Relaxed structures from a DFT study of these cases, among others:
- the vacancy left by removing a top Al atom (originally bonded to 4 F and 2 O) and 3 F on amorphous AlOF
- gaseous AlF(CH3)2
- the reaction Al(CH3)* + F* + Al(CH3)3(g) → Al(CH3)2* + AlF(CH3)2(g) at a top Al atom (originally bonded to 4 F and 2 O) on amorphous AlOF
- the reaction Al* + 3 F* + 2 Al(CH3)3(g) → Al vacancy + 3 AlF(CH3)2(g) at a top Al atom (originally bonded to 4 F and 2 O) on amorphous AlOF
- the reaction Al* + 3 F* → Al vacancy + AlF3(g) at a top Al atom (originally bonded to 4 F and 2 O) on amorphous AlOF
- the reaction Al* + 3 F* + 2 CH4(g) → Al vacancy + AlF(CH3)2(g) + 2 HF(g) at a top Al atom (originally bonded to 4 F and 2 O) on amorphous AlOF
- the reaction Al(CH3)* + F* + CH4(g) → Al(CH3)2* + HF(g) at a top Al atom (originally bonded to 4 F and 2 O) on amorphous AlOF
- the reaction Al(CH3)2* + F* → Al vacancy + AlF(CH3)2(g) at a top Al atom (originally bonded to 4 F and 2 O) on amorphous AlOF

They can include metastable forms and reference structures, such as a clean host or a free molecule. Learned potentials proposed many of the starting structures, and made any amorphous part.

A slab (Al36C2F34H6O36), relaxed in r2SCAN+rVV10 with the first 50 atoms held:
114
Lattice="11.8 0 0 0 11.8 0 0 0 30" pbc="T T F"
F 10.697 7.894 6
F 9.956 0.698 6.312
F 0.081 10.541 6.388
F 7.578 2.884 6.626
F 10.168 3.12 6.922
Al 11.182 9.065 7.038
F 0.736 4.896 7.112
F 4.406 11.67 7.09
F 0.494 1.266 7.216
F 5.581 4.692 7.21
Al 8.903 1.732 7.39
Al 10.992 11.716 7.613
F 3.149 5.864 7.743
O 7.801 0.434 7.751
O 10.007 10.14 7.834
Al 11.315 3.894 7.93
F 7.989 8.231 7.868
F 2.638 10.022 7.952
Al 6.657 3.512 8.078
O 0.449 8.503 8.326
O 5.63 2.116 8.474
Al 1.987 4.706 8.517
Al 3.735 11.307 8.586
O 10.121 1.186 8.706
Al 4.669 5.369 8.722
Al 6.506 0.613 8.793
F 8.25 3.054 8.789
O 0.904 3.211 8.783
F 10.396 4.955 8.819
Al 1.187 1.349 8.881
O 0.516 11.398 8.9
O 2.969 1.115 9.017
O 3.532 3.892 8.958
O 5.281 7.063 9.12
Al 8.951 9.459 9.069
Al 6.886 7.761 9.151
Al 1.305 9.852 9.228
F 1.041 6.029 9.378
O 5.343 11.234 9.398
Al 4.187 2.355 9.492
O 6.14 4.533 9.494
Al 11.675 7.544 9.806
O 9.956 8.141 9.762
O 7.263 9.385 9.835
O 7.86 6.577 10.014
F 2.766 10.49 10.148
Al 9.255 0.782 10.188
F 3.42 5.972 10.242
F 9.342 10.8 10.253
O 7.462 0.971 10.381
F 0.727 1.48 10.607
O 0.772 8.873 10.709
Al 5.937 10.289 10.797
Al 6.999 5.246 10.919
Al 4.476 7.195 10.948
Al 9.296 7.021 11.046
O 4.928 1.996 11.058
O 11.013 6.38 11.117
O 5.02 8.859 11.129
Al 6.659 2.122 11.494
F 2.375 3.361 11.474
O 10.016 1.136 11.657
O 5.592 6.009 11.739
O 7.348 3.681 11.819
F 11.699 3.534 11.905
O 4.725 11.119 12.04
F 2.621 1.042 12.123
Al 1.081 2.15 12.173
F 7.184 10.48 12.162
Al 11.71 5.289 12.298
O 8.274 5.869 12.315
O 3.273 7.771 12.263
O 9.149 8.171 12.413
Al 0.74 9.288 12.405
Al 3.871 9.534 12.437
Al 4.444 1.018 12.568
O 1.57 5.418 12.787
Al 10.622 0.138 12.891
O 11.055 10.14 12.933
O 2.18 10.191 12.901
O 6.35 1.223 13.021
Al 2.849 4.126 13.046
O 0.449 0.791 13.202
F 0.753 7.791 13.249
F 4.082 2.819 13.281
Al 8.167 4.413 13.404
Al 9.388 9.59 13.424
Al 5.501 5.86 13.51
Al 2.467 6.8 13.497
Al 7.314 11.661 13.474
H 9.995 2.648 13.555
F 10.694 5.314 13.605
Al 8.147 7.235 13.64
F 1.653 2.98 13.726
O 3.804 5.459 13.692
O 9.042 11.368 13.65
Al 1.896 11.667 13.868
O 6.366 7.323 13.954
F 4.781 9.308 13.981
F 3.571 0.457 14.146
C 9.209 2.99 14.227
H 8.587 2.132 14.504
H 5.835 3.43 14.458
O 8.205 8.86 14.534
C 6.33 4.384 14.625
F 8.575 5.956 14.728
F 6.547 10.814 14.751
Al 6.368 8.914 14.852
F 2.537 7.405 15.038
H 9.683 3.355 15.141
H 7.205 4.195 15.254
H 5.732 4.903 15.396
F 1.358 11.271 15.375
F 5.978 8.728 16.434

A slab (Al36C2F34H6O36), relaxed in r2SCAN+rVV10 with the first 50 atoms held:
114
Lattice="11.8 0 0 0 11.8 0 0 0 30" pbc="T T F"
F 10.697 7.894 6
F 9.956 0.698 6.312
F 0.081 10.541 6.388
F 7.578 2.884 6.626
F 10.168 3.12 6.922
Al 11.182 9.065 7.038
F 0.736 4.896 7.112
F 4.406 11.67 7.09
F 0.494 1.266 7.216
F 5.581 4.692 7.21
Al 8.903 1.732 7.39
Al 10.992 11.716 7.613
F 3.149 5.864 7.743
O 7.801 0.434 7.751
O 10.007 10.14 7.834
Al 11.315 3.894 7.93
F 7.989 8.231 7.868
F 2.638 10.022 7.952
Al 6.657 3.512 8.078
O 0.449 8.503 8.326
O 5.63 2.116 8.474
Al 1.987 4.706 8.517
Al 3.735 11.307 8.586
O 10.121 1.186 8.706
Al 4.669 5.369 8.722
Al 6.506 0.613 8.793
F 8.25 3.054 8.789
O 0.904 3.211 8.783
F 10.396 4.955 8.819
Al 1.187 1.349 8.881
O 0.516 11.398 8.9
O 2.969 1.115 9.017
O 3.532 3.892 8.958
O 5.281 7.063 9.12
Al 8.951 9.459 9.069
Al 6.886 7.761 9.151
Al 1.305 9.852 9.228
F 1.041 6.029 9.378
O 5.343 11.234 9.398
Al 4.187 2.355 9.492
O 6.14 4.533 9.494
Al 11.675 7.544 9.806
O 9.956 8.141 9.762
O 7.263 9.385 9.835
O 7.86 6.577 10.014
F 2.766 10.49 10.148
Al 9.255 0.782 10.188
F 3.42 5.972 10.242
F 9.342 10.8 10.253
O 7.462 0.971 10.381
F 0.73 1.479 10.607
O 0.772 8.873 10.709
Al 5.937 10.29 10.797
Al 6.999 5.247 10.92
Al 4.476 7.195 10.947
Al 9.296 7.021 11.045
O 4.928 1.997 11.058
O 11.013 6.379 11.117
O 5.02 8.859 11.129
Al 6.659 2.123 11.494
F 2.374 3.36 11.475
O 10.019 1.136 11.655
O 5.591 6.009 11.738
O 7.349 3.681 11.82
F 11.698 3.533 11.903
O 4.725 11.119 12.039
F 2.621 1.04 12.129
Al 1.079 2.151 12.174
F 7.184 10.48 12.163
Al 11.708 5.287 12.297
O 8.272 5.87 12.316
O 3.273 7.771 12.262
O 9.149 8.171 12.413
Al 0.74 9.289 12.405
Al 3.872 9.534 12.436
Al 4.447 1.019 12.57
O 1.567 5.418 12.788
Al 10.622 0.139 12.892
O 11.055 10.14 12.932
O 2.181 10.192 12.9
O 6.35 1.224 13.02
Al 2.848 4.127 13.047
O 0.449 0.791 13.203
F 0.754 7.792 13.249
F 4.082 2.82 13.282
Al 8.166 4.416 13.408
Al 9.387 9.591 13.422
H 9.963 2.62 13.544
Al 5.499 5.861 13.51
Al 2.465 6.801 13.496
Al 7.314 11.662 13.475
F 10.687 5.307 13.6
Al 8.145 7.237 13.638
O 9.043 11.37 13.65
F 1.653 2.98 13.726
O 3.803 5.461 13.69
Al 1.901 11.671 13.864
O 6.365 7.324 13.954
F 4.781 9.31 13.98
F 3.579 0.456 14.146
C 9.201 2.988 14.232
H 8.567 2.148 14.537
H 5.846 3.427 14.459
O 8.204 8.862 14.532
C 6.328 4.387 14.628
F 8.575 5.959 14.728
F 6.547 10.817 14.751
Al 6.366 8.915 14.852
F 2.537 7.406 15.037
H 9.705 3.358 15.127
H 7.2 4.212 15.264
H 5.716 4.899 15.392
F 1.367 11.278 15.374
F 5.977 8.729 16.434

A slab (Al36C2F34H6O36), relaxed in r2SCAN+rVV10 with the first 50 atoms held:
114
Lattice="11.8 0 0 0 11.8 0 0 0 30" pbc="T T F"
F 10.697 7.894 6
F 9.956 0.698 6.312
F 0.081 10.541 6.388
F 7.578 2.884 6.626
F 10.168 3.12 6.922
Al 11.182 9.065 7.038
F 0.736 4.896 7.112
F 4.406 11.67 7.09
F 0.494 1.266 7.216
F 5.581 4.692 7.21
Al 8.903 1.732 7.39
Al 10.992 11.716 7.613
F 3.149 5.864 7.743
O 7.801 0.434 7.751
O 10.007 10.14 7.834
Al 11.315 3.894 7.93
F 7.989 8.231 7.868
F 2.638 10.022 7.952
Al 6.657 3.512 8.078
O 0.449 8.503 8.326
O 5.63 2.116 8.474
Al 1.987 4.706 8.517
Al 3.735 11.307 8.586
O 10.121 1.186 8.706
Al 4.669 5.369 8.722
Al 6.506 0.613 8.793
F 8.25 3.054 8.789
O 0.904 3.211 8.783
F 10.396 4.955 8.819
Al 1.187 1.349 8.881
O 0.516 11.398 8.9
O 2.969 1.115 9.017
O 3.532 3.892 8.958
O 5.281 7.063 9.12
Al 8.951 9.459 9.069
Al 6.886 7.761 9.151
Al 1.305 9.852 9.228
F 1.041 6.029 9.378
O 5.343 11.234 9.398
Al 4.187 2.355 9.492
O 6.14 4.533 9.494
Al 11.675 7.544 9.806
O 9.956 8.141 9.762
O 7.263 9.385 9.835
O 7.86 6.577 10.014
F 2.766 10.49 10.148
Al 9.255 0.782 10.188
F 3.42 5.972 10.242
F 9.342 10.8 10.253
O 7.462 0.971 10.381
F 0.755 1.512 10.621
O 0.75 8.892 10.708
Al 5.93 10.283 10.807
Al 6.995 5.249 10.906
Al 4.455 7.212 10.912
Al 9.3 7.027 11.048
O 4.911 8.898 11.001
O 4.933 2 11.068
O 11.019 6.393 11.11
Al 6.669 2.09 11.521
F 2.376 3.397 11.491
O 10.029 1.204 11.626
O 5.596 6.042 11.708
O 7.329 3.68 11.818
F 11.703 3.627 11.934
O 4.705 11.142 11.984
F 2.606 1.074 12.198
Al 1.063 2.222 12.186
O 3.24 7.803 12.213
Al 11.73 5.38 12.342
O 8.304 5.878 12.332
Al 3.752 9.597 12.276
O 9.181 8.191 12.405
Al 0.661 9.351 12.393
F 6.952 9.943 12.401
Al 4.488 1.02 12.592
O 1.601 5.473 12.799
O 2.117 10.259 12.832
Al 10.581 0.24 12.908
O 10.985 10.237 12.883
O 6.351 1.221 13.052
Al 2.872 4.176 13.058
O 0.418 0.874 13.216
H 10.127 2.842 13.319
F 4.088 2.864 13.292
F 0.75 7.868 13.258
Al 9.302 9.71 13.316
Al 8.147 4.399 13.361
Al 5.532 5.922 13.473
Al 2.483 6.864 13.492
O 8.961 11.481 13.627
F 1.659 3.045 13.742
O 3.839 5.523 13.692
F 10.785 5.604 13.681
Al 8.24 7.249 13.673
O 6.405 7.42 13.829
F 4.701 9.336 13.846
Al 1.907 11.751 13.805
Al 6.464 9.198 14.011
F 3.625 0.448 14.146
C 9.448 3.166 14.103
Al 7.421 0.414 14.206
H 5.673 3.62 14.484
O 8.21 8.936 14.484
H 9.017 2.294 14.593
C 6.362 4.453 14.602
F 8.555 6.02 14.813
F 6.462 10.826 14.751
H 10.027 3.681 14.87
F 2.584 7.489 15.025
H 7.224 4.024 15.133
F 1.401 11.322 15.319
H 5.996 5.07 15.44
F 7.553 1.255 15.621

A slab (Al36C2F34H6O36), relaxed in r2SCAN+rVV10 with the first 50 atoms held:
114
Lattice="11.8 0 0 0 11.8 0 0 0 30" pbc="T T F"
F 10.697 7.894 6
F 9.956 0.698 6.312
F 0.081 10.541 6.388
F 7.578 2.884 6.626
F 10.168 3.12 6.922
Al 11.182 9.065 7.038
F 0.736 4.896 7.112
F 4.406 11.67 7.09
F 0.494 1.266 7.216
F 5.581 4.692 7.21
Al 8.903 1.732 7.39
Al 10.992 11.716 7.613
F 3.149 5.864 7.743
O 7.801 0.434 7.751
O 10.007 10.14 7.834
Al 11.315 3.894 7.93
F 7.989 8.231 7.868
F 2.638 10.022 7.952
Al 6.657 3.512 8.078
O 0.449 8.503 8.326
O 5.63 2.116 8.474
Al 1.987 4.706 8.517
Al 3.735 11.307 8.586
O 10.121 1.186 8.706
Al 4.669 5.369 8.722
Al 6.506 0.613 8.793
F 8.25 3.054 8.789
O 0.904 3.211 8.783
F 10.396 4.955 8.819
Al 1.187 1.349 8.881
O 0.516 11.398 8.9
O 2.969 1.115 9.017
O 3.532 3.892 8.958
O 5.281 7.063 9.12
Al 8.951 9.459 9.069
Al 6.886 7.761 9.151
Al 1.305 9.852 9.228
F 1.041 6.029 9.378
O 5.343 11.234 9.398
Al 4.187 2.355 9.492
O 6.14 4.533 9.494
Al 11.675 7.544 9.806
O 9.956 8.141 9.762
O 7.263 9.385 9.835
O 7.86 6.577 10.014
F 2.766 10.49 10.148
Al 9.255 0.782 10.188
F 3.42 5.972 10.242
F 9.342 10.8 10.253
O 7.462 0.971 10.381
F 0.756 1.512 10.621
O 0.75 8.892 10.708
Al 5.93 10.283 10.807
Al 6.995 5.249 10.906
Al 4.455 7.212 10.911
Al 9.3 7.027 11.048
O 4.911 8.899 11.001
O 4.933 2 11.068
O 11.019 6.393 11.11
Al 6.669 2.09 11.521
F 2.377 3.397 11.491
O 10.029 1.205 11.626
O 5.596 6.042 11.707
O 7.332 3.68 11.817
F 11.704 3.627 11.933
O 4.706 11.142 11.985
F 2.606 1.074 12.198
Al 1.064 2.222 12.186
O 3.24 7.804 12.213
Al 11.73 5.38 12.343
O 8.304 5.878 12.333
Al 3.752 9.597 12.275
O 9.182 8.191 12.405
Al 0.661 9.351 12.393
F 6.952 9.943 12.401
Al 4.489 1.02 12.592
O 1.601 5.473 12.8
O 2.117 10.26 12.832
Al 10.581 0.241 12.907
O 10.985 10.238 12.883
O 6.352 1.222 13.052
Al 2.872 4.177 13.058
O 0.418 0.874 13.215
H 10.131 2.842 13.322
F 4.088 2.865 13.293
F 0.749 7.868 13.258
Al 9.302 9.71 13.315
Al 8.15 4.398 13.359
Al 5.531 5.922 13.473
Al 2.483 6.865 13.491
O 8.961 11.482 13.627
F 1.659 3.046 13.742
O 3.839 5.524 13.692
F 10.783 5.604 13.68
Al 8.241 7.249 13.673
O 6.405 7.42 13.83
F 4.701 9.336 13.846
Al 1.907 11.752 13.805
Al 6.464 9.197 14.011
F 3.625 0.448 14.146
C 9.45 3.166 14.104
Al 7.42 0.414 14.206
H 5.676 3.616 14.48
O 8.21 8.936 14.483
H 9.014 2.295 14.591
C 6.363 4.451 14.598
F 8.555 6.02 14.813
F 6.462 10.826 14.75
H 10.027 3.68 14.874
F 2.583 7.488 15.026
H 7.226 4.025 15.13
F 1.403 11.324 15.32
H 5.993 5.066 15.437
F 7.553 1.254 15.62

A slab (Al36C2F34H6O36), relaxed in r2SCAN+rVV10 with the first 50 atoms held:
114
Lattice="11.8 0 0 0 11.8 0 0 0 30" pbc="T T F"
F 10.697 7.894 6
F 9.956 0.698 6.312
F 0.081 10.541 6.388
F 7.578 2.884 6.626
F 10.168 3.12 6.922
Al 11.182 9.065 7.038
F 0.736 4.896 7.112
F 4.406 11.67 7.09
F 0.494 1.266 7.216
F 5.581 4.692 7.21
Al 8.903 1.732 7.39
Al 10.992 11.716 7.613
F 3.149 5.864 7.743
O 7.801 0.434 7.751
O 10.007 10.14 7.834
Al 11.315 3.894 7.93
F 7.989 8.231 7.868
F 2.638 10.022 7.952
Al 6.657 3.512 8.078
O 0.449 8.503 8.326
O 5.63 2.116 8.474
Al 1.987 4.706 8.517
Al 3.735 11.307 8.586
O 10.121 1.186 8.706
Al 4.669 5.369 8.722
Al 6.506 0.613 8.793
F 8.25 3.054 8.789
O 0.904 3.211 8.783
F 10.396 4.955 8.819
Al 1.187 1.349 8.881
O 0.516 11.398 8.9
O 2.969 1.115 9.017
O 3.532 3.892 8.958
O 5.281 7.063 9.12
Al 8.951 9.459 9.069
Al 6.886 7.761 9.151
Al 1.305 9.852 9.228
F 1.041 6.029 9.378
O 5.343 11.234 9.398
Al 4.187 2.355 9.492
O 6.14 4.533 9.494
Al 11.675 7.544 9.806
O 9.956 8.141 9.762
O 7.263 9.385 9.835
O 7.86 6.577 10.014
F 2.766 10.49 10.148
Al 9.255 0.782 10.188
F 3.42 5.972 10.242
F 9.342 10.8 10.253
O 7.462 0.971 10.381
F 0.727 1.48 10.606
O 0.772 8.873 10.709
Al 5.937 10.289 10.797
Al 6.999 5.246 10.919
Al 4.476 7.195 10.948
Al 9.296 7.021 11.046
O 4.928 1.997 11.058
O 11.013 6.379 11.117
O 5.02 8.859 11.129
Al 6.659 2.122 11.494
F 2.375 3.362 11.474
O 10.016 1.136 11.657
O 5.592 6.009 11.739
O 7.348 3.681 11.819
F 11.699 3.533 11.904
O 4.724 11.119 12.04
F 2.621 1.042 12.122
Al 1.081 2.15 12.173
F 7.183 10.48 12.162
Al 11.71 5.288 12.298
O 8.274 5.869 12.315
O 3.273 7.771 12.263
O 9.149 8.171 12.413
Al 0.74 9.288 12.405
Al 3.871 9.534 12.437
Al 4.443 1.019 12.568
O 1.57 5.418 12.787
Al 10.622 0.138 12.891
O 11.055 10.139 12.933
O 2.18 10.191 12.901
O 6.35 1.223 13.021
Al 2.849 4.126 13.046
O 0.45 0.791 13.202
F 0.754 7.791 13.249
F 4.082 2.819 13.281
Al 8.166 4.413 13.405
Al 9.387 9.59 13.423
Al 5.501 5.86 13.51
Al 2.467 6.8 13.497
Al 7.314 11.661 13.474
H 9.991 2.645 13.555
F 10.694 5.313 13.605
Al 8.147 7.236 13.64
F 1.654 2.979 13.725
O 3.804 5.46 13.691
O 9.042 11.369 13.65
Al 1.896 11.667 13.869
O 6.366 7.323 13.954
F 4.781 9.308 13.981
F 3.571 0.457 14.145
C 9.208 2.99 14.229
H 8.585 2.134 14.51
H 5.842 3.427 14.458
O 8.204 8.861 14.533
C 6.331 4.384 14.626
F 8.576 5.958 14.729
F 6.546 10.815 14.751
Al 6.367 8.914 14.852
F 2.538 7.406 15.038
H 9.685 3.357 15.14
H 7.204 4.202 15.259
H 5.725 4.9 15.393
F 1.358 11.271 15.376
F 5.978 8.728 16.434

A slab (Al36C2F34H6O36), relaxed in r2SCAN+rVV10 with the first 50 atoms held:
114
Lattice="11.8 0 0 0 11.8 0 0 0 30" pbc="T T F"
F 10.697 7.894 6
F 9.956 0.698 6.312
F 0.081 10.541 6.388
F 7.578 2.884 6.626
F 10.168 3.12 6.922
Al 11.182 9.065 7.038
F 0.736 4.896 7.112
F 4.406 11.67 7.09
F 0.494 1.266 7.216
F 5.581 4.692 7.21
Al 8.903 1.732 7.39
Al 10.992 11.716 7.613
F 3.149 5.864 7.743
O 7.801 0.434 7.751
O 10.007 10.14 7.834
Al 11.315 3.894 7.93
F 7.989 8.231 7.868
F 2.638 10.022 7.952
Al 6.657 3.512 8.078
O 0.449 8.503 8.326
O 5.63 2.116 8.474
Al 1.987 4.706 8.517
Al 3.735 11.307 8.586
O 10.121 1.186 8.706
Al 4.669 5.369 8.722
Al 6.506 0.613 8.793
F 8.25 3.054 8.789
O 0.904 3.211 8.783
F 10.396 4.955 8.819
Al 1.187 1.349 8.881
O 0.516 11.398 8.9
O 2.969 1.115 9.017
O 3.532 3.892 8.958
O 5.281 7.063 9.12
Al 8.951 9.459 9.069
Al 6.886 7.761 9.151
Al 1.305 9.852 9.228
F 1.041 6.029 9.378
O 5.343 11.234 9.398
Al 4.187 2.355 9.492
O 6.14 4.533 9.494
Al 11.675 7.544 9.806
O 9.956 8.141 9.762
O 7.263 9.385 9.835
O 7.86 6.577 10.014
F 2.766 10.49 10.148
Al 9.255 0.782 10.188
F 3.42 5.972 10.242
F 9.342 10.8 10.253
O 7.462 0.971 10.381
F 0.73 1.479 10.607
O 0.772 8.873 10.709
Al 5.937 10.289 10.797
Al 6.999 5.246 10.919
Al 4.477 7.195 10.948
Al 9.296 7.021 11.046
O 4.928 1.996 11.058
O 11.013 6.379 11.117
O 5.02 8.859 11.129
Al 6.658 2.122 11.494
F 2.374 3.359 11.474
O 10.017 1.135 11.656
O 5.592 6.008 11.739
O 7.347 3.681 11.819
F 11.698 3.534 11.905
O 4.726 11.119 12.039
F 2.621 1.04 12.129
Al 1.078 2.151 12.175
F 7.185 10.48 12.162
Al 11.71 5.289 12.298
O 8.274 5.868 12.315
O 3.275 7.771 12.264
O 9.149 8.171 12.413
Al 0.741 9.289 12.405
Al 3.873 9.534 12.438
Al 4.447 1.018 12.57
O 1.571 5.417 12.784
Al 10.622 0.138 12.892
O 11.056 10.139 12.933
O 2.181 10.191 12.9
O 6.351 1.223 13.02
Al 2.85 4.126 13.045
O 0.449 0.791 13.203
F 0.755 7.791 13.248
F 4.083 2.82 13.281
Al 8.163 4.414 13.407
Al 9.388 9.59 13.423
H 9.978 2.639 13.537
Al 5.501 5.86 13.511
Al 2.466 6.8 13.497
Al 7.315 11.662 13.474
F 10.698 5.317 13.607
Al 8.147 7.235 13.639
F 1.654 2.98 13.726
O 3.804 5.459 13.691
O 9.043 11.368 13.65
Al 1.901 11.671 13.864
O 6.366 7.323 13.955
F 4.782 9.308 13.981
F 3.579 0.456 14.146
C 9.208 2.99 14.224
H 8.583 2.139 14.514
H 5.846 3.425 14.459
O 8.205 8.86 14.533
C 6.33 4.384 14.627
F 8.575 5.956 14.727
F 6.548 10.816 14.751
Al 6.369 8.913 14.853
F 2.534 7.402 15.039
H 9.701 3.355 15.127
H 7.202 4.209 15.265
H 5.718 4.898 15.391
F 1.367 11.278 15.373
F 5.978 8.729 16.434
